Relaxed structures from a DFT study of interstitial H in amorphous In-Ga-Zn oxide (In:Ga:Zn = 2:3:1)

They can include metastable forms and reference structures, such as a clean host or a free molecule. Learned potentials proposed many of the starting structures, and made any amorphous part.

A periodic cell (Ga36HIn24O102Zn12, charge +1), relaxed in r2SCAN:
175
Lattice="13.1329 0 0 0 13.1329 0 0 0 13.1329" pbc="T T T"
O 3.861 1.969 0.298
O 9.618 3.756 0.281
Ga 9.995 1.903 0.443
O 12.499 9.086 0.432
Ga 5.028 9.406 0.351
In 7.48 3.703 0.545
In 7.515 7.205 0.499
Ga 3.97 12.409 0.502
O 0.485 0.06 0.615
O 10.285 11.56 0.63
Ga 7.103 0.041 0.841
Ga 12.825 1.653 0.876
O 3.635 5.142 0.928
O 11.821 5.351 0.857
In 8.291 10.345 0.997
Zn 2.763 6.857 1.116
O 8.243 1.522 1.173
In 12.627 7.267 1.191
O 6.561 8.924 1.319
O 4.879 11.035 1.282
O 0.799 3.023 1.404
O 2.01 10.661 1.379
O 9.235 6.678 1.638
O 3.833 8.45 1.631
O 11.182 1.024 1.657
Ga 10.059 4.974 1.711
O 5.841 3.239 1.864
O 3.344 0.066 2.05
Ga 4.415 1.675 2.037
O 6.158 6.369 2.102
O 7.501 11.877 2.114
Ga 11.065 12.271 2.14
O 1.044 6.259 2.19
In 1.329 12.406 2.412
O 5.957 0.701 2.453
O 8.365 4.218 2.543
Zn 13.056 4.496 2.453
Ga 2.887 9.716 2.669
O 9.343 9.845 2.731
O 12.538 11.306 2.739
In 4.589 4.747 2.758
Zn 5.433 8.048 2.857
Zn 9.872 8.057 3.004
In 7.291 2.265 3.177
O 3.552 2.805 3.231
O 11.876 8.051 3.199
In 5.619 11.762 3.178
O 11.137 4.846 3.271
O 1.435 8.838 3.499
In 7.616 5.923 3.579
O 9.905 12.447 3.588
O 0.852 0.888 3.688
Ga 1.837 2.402 3.81
O 3.395 6.329 3.806
Ga 1.672 6.995 3.783
Ga 12.828 9.71 3.764
O 4.152 10.272 3.844
O 0.951 3.948 4.031
Ga 8.797 10.933 4.103
O 5.828 5.018 4.394
O 8.825 7.345 4.448
O 1.854 11.701 4.441
O 8.849 2.096 4.458
Zn 11.847 6.538 4.464
O 6.97 10.72 4.521
Ga 10.122 0.822 4.604
O 5.732 7.945 4.763
O 11.462 2.137 4.853
In 10.176 3.822 4.916
O 4.71 12.649 4.899
O 6.167 2.426 5.053
O 0.574 6.453 5.123
Ga 3.451 11.349 5.355
Ga 1.354 0.076 5.452
O 8.301 4.766 5.458
O 12.596 10.106 5.497
In 4.52 1.391 5.614
O 2.432 1.72 5.619
In 4.581 6.332 5.563
Ga 5.994 9.566 5.595
Ga 0.996 4.747 5.669
O 9.642 10.596 5.716
Ga 6.64 4.017 5.85
O 11.059 5.604 5.92
Zn 9.266 6.421 6.095
O 10.378 0.199 6.32
In 11.483 11.567 6.323
O 4.372 10.099 6.433
O 2.628 4.508 6.52
O 13.043 0.298 6.565
Ga 11.61 1.747 6.676
Zn 8.865 9.239 6.667
O 0.057 3.577 6.84
H 7.773 1.827 6.892
O 5.63 5.097 6.936
O 2.529 12.274 6.899
O 3.476 7.194 7.069
O 6.989 9.344 7.142
O 10.384 3.347 7.152
Zn 1.861 2.741 7.274
O 7.465 2.495 7.526
O 9.445 7.688 7.479
Ga 3.618 8.926 7.59
O 4.735 1.249 7.678
In 11.906 4.933 7.795
O 0.494 6.283 8.002
O 1.857 9.265 8.004
Zn 1.365 11.108 8.014
Ga 8.962 3.442 8.283
In 2.583 5.685 8.279
O 12.548 11.502 8.316
O 11.628 1.425 8.464
O 8.281 5.118 8.484
Ga 13.006 0.225 8.628
O 1.434 1.42 8.73
Ga 0.772 7.969 8.695
In 3.349 0.164 8.818
In 6.246 5.567 8.83
Ga 5.974 1.78 8.928
Ga 6.599 9.024 8.901
Ga 9.018 6.767 8.997
O 4.746 8.901 9.07
O 10.791 5.9 9.212
O 2.474 3.787 9.294
O 5.899 3.571 9.39
O 7.186 7.339 9.4
O 12.48 8.694 9.569
O 4.318 5.802 9.666
O 1.992 11.981 9.748
O 4.696 11.897 9.757
O 7.065 0.618 9.927
O 9.296 2.74 9.946
O 1.965 7.075 9.989
O 7.539 10.165 10.034
Ga 1.131 2.758 10.112
Ga 4.18 3.772 10.061
Zn 12.181 10.659 10.051
O 12.561 3.557 10.152
Ga 11.44 7.315 10.196
O 4.383 1.724 10.298
O 9.704 7.873 10.389
O 12.538 0.238 10.498
In 11.218 1.876 10.466
In 3.903 7.865 10.664
Ga 3.448 11.011 10.811
Ga 8.103 1.748 10.943
Ga 8.953 9.423 10.995
In 6.362 11.772 10.994
O 2.568 9.441 11.14
O 10.361 10.67 11.058
Ga 1.12 6.514 11.523
O 12.39 6.508 11.527
O 1.559 1.96 11.683
O 0.006 10.995 11.738
In 1.037 12.946 11.702
O 5.073 10.142 11.796
O 9.614 1.028 11.858
O 4.283 3.995 11.865
Ga 5.067 1.825 12.034
O 1.241 4.768 12.04
Zn 9.662 12.246 11.98
O 6.84 2.485 12.056
In 12.263 4.425 12.14
O 2.891 12.112 12.229
O 4.732 7.308 12.438
O 7.806 11.942 12.53
O 11.758 2.418 12.627
O 6.827 5.448 12.695
Ga 4.967 5.498 12.713
O 8.561 8.86 12.697
O 5.547 0.091 12.771
In 1.28 9.695 12.788
Zn 11.539 10.473 12.8
O 1.514 7.559 12.963
In 2.405 3.405 13.097

A periodic cell (Ga36HIn24O102Zn12, charge +1), relaxed in HSE06:
175
Lattice="13.1329 0 0 0 13.1329 0 0 0 13.1329" pbc="T T T"
O 3.886 2.003 0.299
O 9.612 3.746 0.293
Ga 9.986 1.897 0.444
O 12.498 9.06 0.409
Ga 5.025 9.452 0.372
In 7.485 3.709 0.547
In 7.519 7.211 0.507
Ga 3.972 12.439 0.501
O 0.486 0.065 0.618
O 10.284 11.542 0.639
Ga 7.093 0.044 0.84
O 11.825 5.367 0.846
Ga 12.814 1.649 0.863
O 3.654 5.142 0.927
In 8.288 10.351 1.006
Zn 2.789 6.868 1.072
O 8.232 1.519 1.169
In 12.641 7.265 1.197
O 6.559 8.937 1.302
O 4.858 11.066 1.304
O 0.772 3.038 1.352
O 1.989 10.659 1.384
O 11.176 1.01 1.645
O 9.243 6.673 1.612
O 3.838 8.471 1.625
Ga 10.07 4.975 1.698
O 5.86 3.254 1.877
O 3.324 0.099 2.031
Ga 4.417 1.688 2.037
O 6.177 6.393 2.107
O 7.479 11.878 2.1
Ga 11.058 12.267 2.144
O 1.055 6.27 2.187
Zn 13.078 4.488 2.448
In 1.329 12.417 2.412
O 5.949 0.711 2.467
O 8.374 4.215 2.538
Ga 2.887 9.729 2.667
O 9.313 9.845 2.745
O 12.537 11.309 2.735
In 4.59 4.755 2.753
Zn 5.448 8.065 2.855
Zn 9.873 8.058 2.979
In 7.283 2.264 3.174
O 3.554 2.83 3.208
O 11.879 8.057 3.188
In 5.626 11.772 3.188
O 11.141 4.828 3.258
O 1.442 8.842 3.505
In 7.628 5.904 3.553
O 9.905 12.441 3.598
O 0.883 0.894 3.698
Ga 1.877 2.397 3.845
O 3.405 6.335 3.815
Ga 1.685 7 3.776
Ga 12.834 9.716 3.76
O 4.152 10.288 3.839
O 0.968 3.93 4.029
Ga 8.807 10.926 4.131
O 8.838 2.087 4.44
O 5.829 5.046 4.376
Zn 11.859 6.517 4.433
O 8.826 7.317 4.405
O 1.859 11.71 4.438
O 6.977 10.746 4.54
Ga 10.104 0.816 4.615
O 5.733 7.984 4.769
O 11.433 2.134 4.865
In 10.166 3.816 4.907
O 4.714 12.645 4.904
O 6.15 2.445 5.061
O 0.579 6.436 5.099
O 8.302 4.755 5.449
Ga 3.448 11.35 5.353
Ga 1.362 0.077 5.459
O 12.582 10.126 5.483
O 2.47 1.712 5.628
In 4.606 6.375 5.55
Ga 5.991 9.596 5.61
In 4.553 1.362 5.657
Ga 1.007 4.741 5.659
O 9.647 10.601 5.745
Ga 6.628 4.045 5.817
O 11.044 5.604 5.892
Zn 9.263 6.438 6.062
O 10.382 0.191 6.323
In 11.491 11.571 6.336
O 4.354 10.091 6.429
O 2.615 4.494 6.534
O 13.047 0.306 6.564
Ga 11.595 1.746 6.683
Zn 8.847 9.281 6.732
O 0.047 3.592 6.829
O 5.655 5.138 6.91
O 2.53 12.273 6.898
H 7.797 1.778 6.95
O 3.477 7.188 7.059
O 10.38 3.352 7.152
O 6.969 9.392 7.169
Zn 1.845 2.74 7.276
O 9.397 7.682 7.469
O 7.486 2.443 7.577
Ga 3.609 8.916 7.588
O 4.756 1.203 7.701
In 11.898 4.959 7.743
O 0.498 6.285 7.985
O 1.852 9.256 8.007
Zn 1.377 11.105 8.024
Ga 8.967 3.431 8.297
In 2.576 5.68 8.267
O 12.555 11.511 8.319
O 11.627 1.424 8.468
O 8.27 5.096 8.524
Ga 13.009 0.233 8.628
O 1.444 1.412 8.73
Ga 0.763 7.962 8.688
In 3.358 0.151 8.833
In 6.234 5.554 8.818
Ga 5.987 1.77 8.941
Ga 6.58 9.016 8.916
Ga 9.002 6.754 8.986
O 4.727 8.889 9.077
O 10.792 5.909 9.162
O 2.461 3.787 9.299
O 5.869 3.567 9.356
O 7.166 7.326 9.375
O 4.304 5.794 9.635
O 12.466 8.675 9.562
O 4.702 11.894 9.778
O 2.01 11.977 9.752
O 7.068 0.615 9.956
O 9.313 2.723 9.954
Ga 4.167 3.768 10.048
O 1.95 7.073 9.985
Zn 12.176 10.643 10.049
Ga 1.137 2.739 10.118
O 7.53 10.142 10.052
O 12.575 3.53 10.191
Ga 11.428 7.293 10.186
O 4.392 1.723 10.301
O 9.692 7.851 10.385
O 12.56 0.256 10.497
In 11.228 1.876 10.471
In 3.873 7.85 10.653
Ga 3.455 11.014 10.834
Ga 8.117 1.744 10.954
Ga 8.951 9.402 11.004
In 6.369 11.766 10.996
O 10.354 10.654 11.061
O 2.582 9.443 11.17
Ga 1.107 6.509 11.517
O 12.387 6.47 11.492
O 1.575 1.949 11.686
O 0.007 10.991 11.739
In 1.036 12.94 11.71
O 4.286 3.996 11.848
O 5.076 10.172 11.822
O 9.619 1.016 11.865
Ga 5.08 1.843 12.03
Zn 9.651 12.231 11.993
O 6.852 2.503 12.052
O 1.257 4.774 12.053
In 12.297 4.407 12.16
O 2.89 12.124 12.236
O 4.681 7.278 12.414
O 7.795 11.938 12.532
O 11.743 2.417 12.629
Ga 4.968 5.49 12.698
O 6.824 5.458 12.719
O 8.561 8.863 12.711
O 5.549 0.112 12.782
In 1.271 9.693 12.791
Zn 11.535 10.457 12.799
O 1.5 7.557 12.952
In 2.408 3.397 13.089

A periodic cell (Ga36HIn24O102Zn12, charge -1), relaxed in r2SCAN:
175
Lattice="13.1329 0 0 0 13.1329 0 0 0 13.1329" pbc="T T T"
O 3.908 2.081 0.249
Ga 5.043 9.305 0.346
O 9.577 3.679 0.429
Ga 9.994 1.858 0.47
Ga 3.941 12.273 0.547
O 0.492 0.024 0.606
In 7.448 3.659 0.574
In 7.511 7.144 0.555
O 12.572 9.157 0.598
O 10.296 11.514 0.637
Ga 12.827 1.625 0.812
Ga 7.095 -0.001 0.869
O 11.805 5.315 0.94
O 3.629 5.15 0.972
In 8.284 10.295 1.008
In 12.585 7.246 1.126
O 8.23 1.464 1.198
Zn 2.725 6.833 1.206
O 4.867 10.937 1.344
O 6.567 8.871 1.354
O 2.06 10.675 1.387
O 0.879 2.9 1.527
O 9.285 6.683 1.594
O 11.202 0.978 1.66
O 3.828 8.411 1.668
Ga 10.004 4.95 1.794
O 5.828 3.196 1.888
O 3.304 0.086 1.989
Ga 4.409 1.668 1.983
O 7.495 11.822 2.126
Ga 11.067 12.242 2.143
O 1.01 6.285 2.201
O 6.153 6.328 2.158
O 5.929 0.653 2.438
Zn 12.985 4.556 2.437
In 1.314 12.387 2.434
O 8.288 4.262 2.582
Ga 2.914 9.709 2.684
O 9.351 9.792 2.732
In 4.586 4.708 2.79
O 12.537 11.294 2.774
Zn 5.387 7.979 2.911
Zn 9.86 7.993 3.023
O 3.482 2.792 3.145
In 7.261 2.243 3.201
O 11.864 8.005 3.223
In 5.634 11.716 3.215
O 11.086 4.836 3.339
Ga 1.673 2.465 3.365
O 1.441 8.845 3.497
O 9.886 12.409 3.574
O 0.844 0.893 3.676
In 7.528 5.88 3.732
Ga 12.807 9.655 3.74
O 3.389 6.327 3.805
Ga 1.669 7.005 3.794
O 4.149 10.245 3.895
O 0.899 3.969 3.983
Ga 8.809 10.879 4.106
O 8.903 2.1 4.361
O 5.787 4.907 4.462
Zn 11.861 6.509 4.521
O 8.822 7.3 4.481
O 6.983 10.635 4.526
O 1.884 11.759 4.47
Ga 10.107 0.787 4.591
O 5.716 7.843 4.811
O 11.466 2.082 4.89
O 4.743 12.621 4.921
O 6.136 2.377 5.018
In 10.203 3.788 4.983
O 0.6 6.442 5.139
Ga 1.385 0.166 5.444
Ga 3.461 11.356 5.406
O 8.318 4.719 5.52
O 12.617 10.039 5.484
In 4.498 1.371 5.622
Ga 1.08 4.726 5.633
In 4.527 6.159 5.628
Ga 5.982 9.484 5.6
O 2.46 1.712 5.692
O 9.679 10.539 5.7
Ga 6.734 3.825 6.029
O 11.108 5.563 5.989
Zn 9.323 6.375 6.126
O 10.373 0.109 6.287
In 11.54 11.519 6.308
O 2.755 4.595 6.437
O 4.399 10.088 6.454
O 13.049 0.251 6.555
Ga 11.556 1.633 6.696
Zn 8.85 9.214 6.651
O 0.189 3.598 6.839
O 2.586 12.261 6.949
O 5.695 5.024 6.995
O 3.504 7.205 7.078
O 10.447 3.3 7.189
O 6.986 9.323 7.154
Zn 1.928 2.726 7.279
O 7.446 2.628 7.454
O 9.404 7.673 7.482
Ga 3.659 8.919 7.617
O 4.764 1.302 7.708
In 12.007 4.837 7.886
O 0.57 6.269 8.003
Zn 1.427 11.105 8.043
O 1.903 9.254 8.061
Ga 8.947 3.384 8.237
In 2.631 5.677 8.283
O 12.592 11.473 8.318
O 11.578 1.298 8.473
Ga 13.024 0.191 8.646
O 8.352 5.085 8.613
O 1.439 1.367 8.743
Ga 6.227 1.867 8.665
Ga 0.81 7.943 8.721
In 3.406 0.195 8.871
In 6.291 5.497 8.893
Ga 6.619 8.975 8.913
Ga 9.069 6.749 9.019
O 10.907 6.016 9.139
O 4.766 8.928 9.114
O 2.486 3.738 9.215
O 7.211 7.31 9.431
O 5.875 3.511 9.507
O 12.508 8.725 9.523
O 4.349 5.877 9.616
O 4.718 11.886 9.776
O 2.028 11.974 9.777
O 7.002 0.648 9.904
O 9.273 2.614 9.88
O 12.582 3.537 9.944
O 7.557 10.148 10.03
Ga 1.109 2.736 10.073
Ga 4.143 3.618 10.091
O 1.942 7.02 10.058
Zn 12.207 10.65 10.055
Ga 11.475 7.375 10.22
O 4.172 1.703 10.422
O 9.726 7.889 10.388
O 12.533 0.22 10.521
In 11.226 1.903 10.462
In 3.904 7.796 10.65
Ga 3.476 10.979 10.817
Ga 8.077 1.72 10.945
Ga 8.956 9.41 11.014
In 6.382 11.732 10.995
O 10.381 10.648 11.087
O 2.609 9.405 11.16
H 10.347 4.682 11.289
Ga 1.08 6.467 11.587
O 1.483 1.97 11.686
O 12.382 6.765 11.675
O 0.032 10.95 11.745
In 1.056 12.924 11.69
O 3.996 4.263 11.782
O 5.094 10.168 11.844
O 9.597 1.016 11.877
Ga 5.066 1.642 12.017
In 11.895 4.552 12.038
Zn 9.682 12.236 12.003
O 6.798 2.417 12.088
O 0.967 4.728 12.118
O 2.896 12.074 12.235
O 4.801 7.379 12.459
O 7.817 11.923 12.535
O 11.756 2.406 12.64
O 6.769 5.403 12.729
Ga 4.914 5.539 12.739
O 8.534 8.827 12.699
In 1.32 9.669 12.807
Zn 11.572 10.435 12.812
O 5.521 13.123 12.812
In 2.359 3.44 13.021
O 1.561 7.543 12.987

A periodic cell (Ga36HIn24O102Zn12, charge -1), relaxed in HSE06:
175
Lattice="13.1329 0 0 0 13.1329 0 0 0 13.1329" pbc="T T T"
O 3.934 2.111 0.245
O 9.574 3.675 0.431
Ga 5.036 9.314 0.352
Ga 9.991 1.857 0.465
Ga 3.95 12.287 0.544
O 0.497 0.028 0.606
In 7.452 3.661 0.578
In 7.519 7.147 0.567
O 12.563 9.131 0.564
O 10.292 11.503 0.646
Ga 12.821 1.619 0.806
Ga 7.091 0.005 0.868
O 11.813 5.332 0.937
O 3.649 5.162 0.976
In 8.279 10.296 1.015
In 12.597 7.248 1.146
O 8.225 1.463 1.192
Zn 2.727 6.837 1.195
O 6.564 8.873 1.336
O 2.031 10.662 1.396
O 4.839 10.94 1.359
O 0.875 2.897 1.51
O 11.196 0.966 1.647
O 9.296 6.68 1.568
O 3.831 8.415 1.672
Ga 10.008 4.952 1.785
O 5.844 3.204 1.9
O 3.294 0.105 1.967
Ga 4.411 1.676 1.977
O 7.468 11.818 2.107
Ga 11.059 12.239 2.148
O 1.016 6.3 2.213
O 6.174 6.341 2.169
O 5.922 0.659 2.447
Zn 12.991 4.558 2.429
In 1.317 12.39 2.43
O 8.298 4.255 2.572
Ga 2.918 9.716 2.681
O 9.322 9.791 2.744
In 4.588 4.711 2.79
O 12.535 11.295 2.768
Zn 5.403 7.985 2.912
Zn 9.857 7.992 3.003
O 3.474 2.814 3.107
In 7.246 2.239 3.207
O 11.866 8.014 3.221
In 5.635 11.717 3.217
Ga 1.675 2.473 3.321
O 11.084 4.821 3.33
O 1.45 8.849 3.511
O 9.881 12.403 3.583
O 0.868 0.901 3.667
In 7.536 5.846 3.719
Ga 12.816 9.662 3.742
O 3.393 6.323 3.822
Ga 1.68 7.011 3.805
O 4.145 10.261 3.892
O 0.9 3.958 3.975
Ga 8.819 10.87 4.133
O 8.883 2.09 4.356
O 8.824 7.259 4.44
O 5.785 4.921 4.454
Zn 11.872 6.495 4.508
O 6.988 10.653 4.538
O 1.892 11.779 4.469
Ga 10.081 0.78 4.606
O 5.714 7.874 4.82
O 11.434 2.076 4.897
O 4.756 12.612 4.926
O 6.115 2.391 5.022
In 10.195 3.783 4.978
O 0.605 6.425 5.131
Ga 1.392 0.182 5.438
Ga 3.459 11.361 5.408
O 8.32 4.703 5.514
O 12.607 10.06 5.475
Ga 1.088 4.711 5.622
In 4.557 6.19 5.62
Ga 5.981 9.509 5.612
In 4.523 1.34 5.658
O 2.496 1.692 5.712
O 9.687 10.544 5.727
Ga 6.737 3.824 6.034
O 11.097 5.558 5.973
Zn 9.321 6.387 6.1
O 10.376 0.1 6.292
In 11.552 11.528 6.32
O 4.382 10.074 6.448
O 13.052 0.257 6.546
O 2.74 4.577 6.454
Ga 11.546 1.63 6.699
Zn 8.84 9.256 6.717
O 0.18 3.606 6.832
O 5.714 5.049 6.977
O 2.598 12.25 6.957
O 3.503 7.194 7.068
O 10.443 3.302 7.19
O 6.972 9.366 7.176
Zn 1.926 2.729 7.272
O 7.442 2.633 7.464
O 9.367 7.667 7.472
Ga 3.65 8.905 7.613
O 4.785 1.266 7.727
In 12.002 4.853 7.852
O 0.574 6.268 8.009
O 1.9 9.241 8.065
Zn 1.441 11.1 8.052
Ga 8.948 3.387 8.243
In 2.626 5.67 8.274
O 12.603 11.485 8.322
O 11.581 1.295 8.473
Ga 13.031 0.201 8.645
O 8.335 5.075 8.638
O 1.453 1.361 8.737
Ga 6.232 1.867 8.679
Ga 0.806 7.936 8.727
In 3.416 0.181 8.878
In 6.274 5.494 8.884
Ga 6.6 8.973 8.923
Ga 9.051 6.741 9.008
O 10.897 6.013 9.107
O 4.75 8.918 9.115
O 2.483 3.741 9.226
O 7.192 7.303 9.409
O 5.852 3.518 9.489
O 12.493 8.71 9.513
O 4.336 5.886 9.596
O 4.724 11.888 9.801
O 2.045 11.973 9.784
O 7.012 0.657 9.914
O 9.283 2.603 9.876
O 12.597 3.517 9.958
O 7.55 10.13 10.046
Ga 1.116 2.718 10.07
Ga 4.133 3.615 10.095
O 1.933 7.023 10.065
Zn 12.205 10.636 10.05
Ga 11.462 7.355 10.203
O 4.186 1.705 10.427
O 9.715 7.876 10.378
O 12.56 0.249 10.519
In 11.236 1.913 10.457
In 3.884 7.789 10.643
Ga 3.479 10.983 10.839
Ga 8.092 1.72 10.95
Ga 8.956 9.396 11.021
In 6.386 11.719 10.999
O 10.373 10.639 11.086
O 2.621 9.409 11.189
H 10.376 4.642 11.282
Ga 1.073 6.465 11.59
O 12.38 6.739 11.64
O 1.503 1.966 11.684
O 0.032 10.95 11.743
In 1.057 12.921 11.695
O 3.994 4.281 11.777
O 9.605 1.012 11.876
O 5.095 10.191 11.865
Ga 5.083 1.65 12.015
In 11.915 4.545 12.045
Zn 9.671 12.228 12.012
O 6.812 2.429 12.083
O 0.974 4.734 12.141
O 2.892 12.081 12.246
O 4.78 7.379 12.441
O 7.807 11.926 12.531
O 11.756 2.405 12.644
Ga 4.917 5.548 12.737
O 8.537 8.833 12.71
O 5.524 0.004 12.823
O 6.768 5.412 12.756
In 1.308 9.667 12.808
Zn 11.566 10.43 12.808
In 2.369 3.434 13.003
O 1.545 7.542 12.987

A periodic cell (Ga36HIn24O102Zn12, charge +1), relaxed in r2SCAN:
175
Lattice="13.1329 0 0 0 13.1329 0 0 0 13.1329" pbc="T T T"
O 3.855 1.967 0.292
O 9.587 3.754 0.303
Ga 5.03 9.34 0.341
Ga 9.977 1.894 0.43
In 7.461 3.679 0.535
In 7.525 7.18 0.516
O 12.509 9.092 0.465
Ga 3.954 12.336 0.519
O 0.454 0.042 0.618
O 10.286 11.547 0.622
Ga 7.094 0.026 0.83
Ga 12.829 1.662 0.831
O 11.816 5.343 0.866
O 3.649 5.152 0.968
In 8.291 10.331 0.997
Zn 2.753 6.845 1.15
O 8.236 1.502 1.202
In 12.643 7.259 1.2
O 6.571 8.897 1.322
O 4.86 10.97 1.303
O 0.795 3.019 1.407
O 2.012 10.652 1.394
O 11.178 1.025 1.632
Ga 10.082 4.931 1.739
O 9.204 6.599 1.689
O 3.844 8.415 1.661
O 5.83 3.253 1.84
O 3.325 0.038 2.043
Ga 4.373 1.647 2.025
O 6.195 6.334 2.13
O 7.488 11.861 2.098
Ga 11.082 12.277 2.113
O 1.05 6.252 2.222
O 5.927 0.685 2.424
In 1.315 12.403 2.42
Zn 13.075 4.497 2.461
O 8.417 4.074 2.652
Ga 2.912 9.709 2.672
O 9.329 9.798 2.73
In 4.606 4.739 2.8
O 12.536 11.306 2.754
Zn 5.464 8.02 2.871
Zn 9.869 8.015 3.02
In 7.217 2.263 3.153
O 3.529 2.803 3.201
O 11.878 8.05 3.206
In 5.625 11.738 3.18
O 11.168 4.861 3.295
O 1.453 8.825 3.5
In 7.645 5.844 3.607
O 9.903 12.415 3.559
O 0.84 0.883 3.7
Ga 1.829 2.397 3.81
Ga 1.708 6.988 3.811
Ga 12.848 9.701 3.752
O 3.421 6.305 3.852
O 4.162 10.259 3.866
O 0.926 3.93 4.059
Ga 8.812 10.886 4.108
O 5.872 4.984 4.439
O 1.858 11.693 4.446
Zn 11.885 6.618 4.538
O 8.848 7.281 4.468
O 6.989 10.714 4.531
Ga 10.132 0.69 4.674
O 8.564 1.683 4.672
O 11.296 2.127 4.815
O 5.761 7.946 4.776
O 4.724 12.631 4.898
O 6.097 2.444 4.992
In 10.274 3.93 4.989
O 0.609 6.453 5.153
Ga 3.456 11.34 5.369
Ga 1.381 0.071 5.464
H 8.06 1.649 5.507
O 8.356 4.694 5.474
O 12.62 10.048 5.497
In 4.511 1.362 5.629
O 2.438 1.721 5.609
In 4.655 6.321 5.59
Ga 6.001 9.568 5.609
Ga 0.989 4.737 5.695
O 9.674 10.573 5.716
Ga 6.695 3.92 5.98
O 11.109 5.663 5.988
Zn 9.266 6.419 6.142
O 10.456 0.139 6.368
O 4.379 10.09 6.446
In 11.54 11.505 6.353
O 13.071 0.347 6.563
O 2.592 4.459 6.569
Ga 11.662 1.778 6.67
Zn 8.869 9.255 6.705
O 0.005 3.516 6.811
O 2.555 12.294 6.898
O 5.66 5.085 6.975
O 3.481 7.175 7.058
O 10.416 3.358 7.154
O 6.995 9.349 7.16
Zn 1.846 2.709 7.282
O 7.454 2.615 7.363
O 9.438 7.698 7.514
Ga 3.626 8.904 7.59
O 4.745 1.308 7.693
In 11.937 4.893 7.883
O 0.514 6.251 8.015
O 1.868 9.26 8.011
Zn 1.444 11.128 8.045
Ga 8.916 3.417 8.208
In 2.62 5.669 8.304
O 12.598 11.503 8.314
O 11.638 1.432 8.46
O 8.296 5.123 8.501
Ga 13.015 0.233 8.635
Ga 6.23 1.878 8.617
Ga 0.783 7.952 8.69
O 1.434 1.428 8.758
In 3.414 0.244 8.929
In 6.253 5.52 8.891
Ga 6.602 9.001 8.914
Ga 9.017 6.761 9.027
O 4.748 8.905 9.076
O 10.799 5.904 9.243
O 2.455 3.797 9.335
O 5.875 3.515 9.442
O 7.183 7.324 9.434
O 12.486 8.691 9.552
O 4.329 5.826 9.683
O 7.028 0.673 9.839
O 4.707 11.889 9.776
O 2.022 12.007 9.763
O 9.268 2.722 9.889
O 1.962 7.073 10
O 7.547 10.151 10.041
Zn 12.198 10.654 10.044
Ga 1.118 2.763 10.137
O 12.542 3.578 10.126
Ga 4.157 3.655 10.098
Ga 11.448 7.327 10.207
O 4.169 1.719 10.416
In 11.191 1.88 10.446
O 9.712 7.873 10.409
O 12.515 0.229 10.501
In 3.918 7.84 10.659
Ga 3.455 10.994 10.82
Ga 8.063 1.754 10.899
Ga 8.957 9.418 11.01
In 6.368 11.749 10.99
O 10.368 10.666 11.057
O 2.58 9.421 11.151
Ga 1.125 6.517 11.535
O 12.392 6.53 11.55
O 1.449 1.974 11.739
O 0.011 10.978 11.735
In 1.026 12.938 11.703
O 9.581 1.039 11.843
O 5.08 10.137 11.809
O 4.23 4.057 11.875
Ga 5.048 1.736 12.029
Zn 9.673 12.254 11.971
O 6.814 2.425 12.076
In 12.253 4.438 12.131
O 1.222 4.773 12.059
O 2.871 12.08 12.243
O 4.765 7.34 12.459
O 7.814 11.944 12.514
O 11.724 2.435 12.611
O 6.822 5.434 12.702
Ga 4.958 5.513 12.734
O 8.585 8.839 12.715
O 5.527 0.03 12.777
In 1.29 9.693 12.797
Zn 11.538 10.449 12.79
O 1.515 7.553 12.986
In 2.415 3.418 13.099
